Relaxed structures from a DFT study of HfF4 adsorbed on Ru(0001), with a full layer of H in fcc hollows

They can include metastable forms and reference structures, such as a clean host or a free molecule. Learned potentials proposed many of the starting structures, and made any amorphous part.

A slab (F4H16HfRu64), relaxed in rev-vdW-DF2 with the first 32 atoms held:
85
Lattice="10.8452 0 0 -5.4226 9.3922 0 0 0 28.1484" pbc="T T F"
Ru 0 1.565 5.027
Ru 2.711 1.565 5.027
Ru 5.423 1.565 5.027
Ru 8.134 1.565 5.027
Ru -1.356 3.914 5.027
Ru 1.356 3.914 5.027
Ru 4.066 3.914 5.027
Ru 6.779 3.914 5.027
Ru -2.711 6.262 5.027
Ru 0 6.262 5.027
Ru 2.711 6.262 5.027
Ru 5.423 6.262 5.027
Ru -4.066 8.609 5.027
Ru -1.356 8.609 5.027
Ru 1.356 8.609 5.027
Ru 4.066 8.609 5.027
Ru 1.356 0.783 7.164
Ru 4.066 0.783 7.164
Ru 6.779 0.783 7.164
Ru 9.49 0.783 7.164
Ru 0 3.131 7.164
Ru 2.711 3.131 7.164
Ru 5.423 3.131 7.164
Ru 8.134 3.131 7.164
Ru -1.356 5.479 7.164
Ru 1.356 5.479 7.164
Ru 4.066 5.479 7.164
Ru 6.779 5.479 7.164
Ru -2.711 7.827 7.164
Ru 0 7.827 7.164
Ru 2.711 7.827 7.164
Ru 5.423 7.827 7.164
Ru 0.005 1.562 9.281
Ru 2.716 1.563 9.282
Ru 5.428 1.563 9.28
Ru 8.139 1.562 9.282
Ru -1.351 3.911 9.28
Ru 1.361 3.911 9.28
Ru 4.072 3.91 9.28
Ru 6.783 3.91 9.28
Ru -2.706 6.258 9.28
Ru 0.005 6.259 9.281
Ru 2.716 6.258 9.28
Ru 5.427 6.259 9.282
Ru -4.062 8.607 9.281
Ru -1.35 8.607 9.28
Ru 1.36 8.607 9.28
Ru 4.072 8.607 9.281
Ru 1.363 0.779 11.395
Ru 4.076 0.779 11.395
Ru 6.783 0.779 11.395
Ru 9.496 0.779 11.395
Ru 0.007 3.128 11.396
Ru 2.719 3.129 11.395
Ru 5.43 3.127 11.396
Ru 8.14 3.128 11.395
Ru -1.349 5.475 11.396
Ru 1.363 5.474 11.396
Ru 4.073 5.474 11.395
Ru 6.786 5.473 11.395
Ru -2.704 7.823 11.396
Ru 0.007 7.824 11.396
Ru 2.718 7.823 11.396
Ru 5.429 7.822 11.395
H 4.074 2.342 12.441
H 6.789 2.342 12.441
H -1.347 2.351 12.436
H 1.365 2.351 12.436
H -2.702 4.691 12.442
H 0.009 4.69 12.441
H 2.721 4.691 12.443
H 5.431 4.694 12.441
H -4.051 7.035 12.436
H -1.348 7.04 12.441
H 1.366 7.04 12.441
H 4.07 7.035 12.436
H -5.412 9.386 12.446
H -2.695 9.384 12.436
H 0.01 9.387 12.443
H 2.713 9.384 12.436
F 1.598 0.902 14.906
F 9.282 0.907 14.902
F 5.436 7.559 14.905
Hf -5.407 9.385 15.444
F -5.409 9.386 17.338

A slab (F4H16HfRu64), relaxed in vdW-DF2 with the first 32 atoms held:
85
Lattice="11.1785 0 0 -5.5893 9.6809 0 0 0 29.0136" pbc="T T F"
Ru 0 1.613 5.181
Ru 2.795 1.613 5.181
Ru 5.589 1.613 5.181
Ru 8.384 1.613 5.181
Ru -1.398 4.034 5.181
Ru 1.398 4.034 5.181
Ru 4.191 4.034 5.181
Ru 6.987 4.034 5.181
Ru -2.795 6.455 5.181
Ru 0 6.455 5.181
Ru 2.795 6.455 5.181
Ru 5.589 6.455 5.181
Ru -4.191 8.874 5.181
Ru -1.398 8.874 5.181
Ru 1.398 8.874 5.181
Ru 4.191 8.874 5.181
Ru 1.398 0.807 7.384
Ru 4.191 0.807 7.384
Ru 6.987 0.807 7.384
Ru 9.782 0.807 7.384
Ru 0 3.227 7.384
Ru 2.795 3.227 7.384
Ru 5.589 3.227 7.384
Ru 8.384 3.227 7.384
Ru -1.398 5.647 7.384
Ru 1.398 5.647 7.384
Ru 4.191 5.647 7.384
Ru 6.987 5.647 7.384
Ru -2.795 8.068 7.384
Ru 0 8.068 7.384
Ru 2.795 8.068 7.384
Ru 5.589 8.068 7.384
Ru 0.006 1.611 9.567
Ru 2.8 1.611 9.568
Ru 5.595 1.611 9.565
Ru 8.39 1.61 9.568
Ru -1.392 4.031 9.566
Ru 1.403 4.031 9.565
Ru 4.198 4.03 9.565
Ru 6.992 4.03 9.565
Ru -2.789 6.45 9.566
Ru 0.005 6.451 9.566
Ru 2.8 6.45 9.565
Ru 5.595 6.451 9.567
Ru -4.186 8.871 9.567
Ru -1.391 8.871 9.565
Ru 1.402 8.871 9.566
Ru 4.197 8.871 9.567
Ru 1.403 0.804 11.746
Ru 4.2 0.803 11.747
Ru 6.99 0.804 11.747
Ru 9.787 0.803 11.746
Ru 0.006 3.225 11.747
Ru 2.802 3.225 11.747
Ru 5.595 3.224 11.747
Ru 8.389 3.225 11.747
Ru -1.392 5.644 11.747
Ru 1.405 5.643 11.747
Ru 4.197 5.642 11.747
Ru 6.994 5.642 11.747
Ru -2.787 8.063 11.747
Ru 0.006 8.065 11.747
Ru 2.799 8.063 11.747
Ru 5.595 8.064 11.746
H -1.391 2.426 12.764
H 1.403 2.425 12.763
H 4.196 2.416 12.769
H 6.994 2.416 12.769
H -2.788 4.837 12.771
H 0.006 4.837 12.77
H 2.801 4.837 12.771
H 5.595 4.84 12.769
H -4.179 7.253 12.763
H -1.392 7.258 12.77
H 1.404 7.258 12.77
H 4.191 7.254 12.764
H -5.581 9.676 12.787
H -2.782 9.674 12.764
H 0.006 9.677 12.772
H 2.793 9.673 12.763
F 1.614 0.927 15.341
F 9.591 0.911 15.339
F 5.617 7.827 15.341
Hf -5.571 9.676 15.904
F -5.572 9.677 17.827
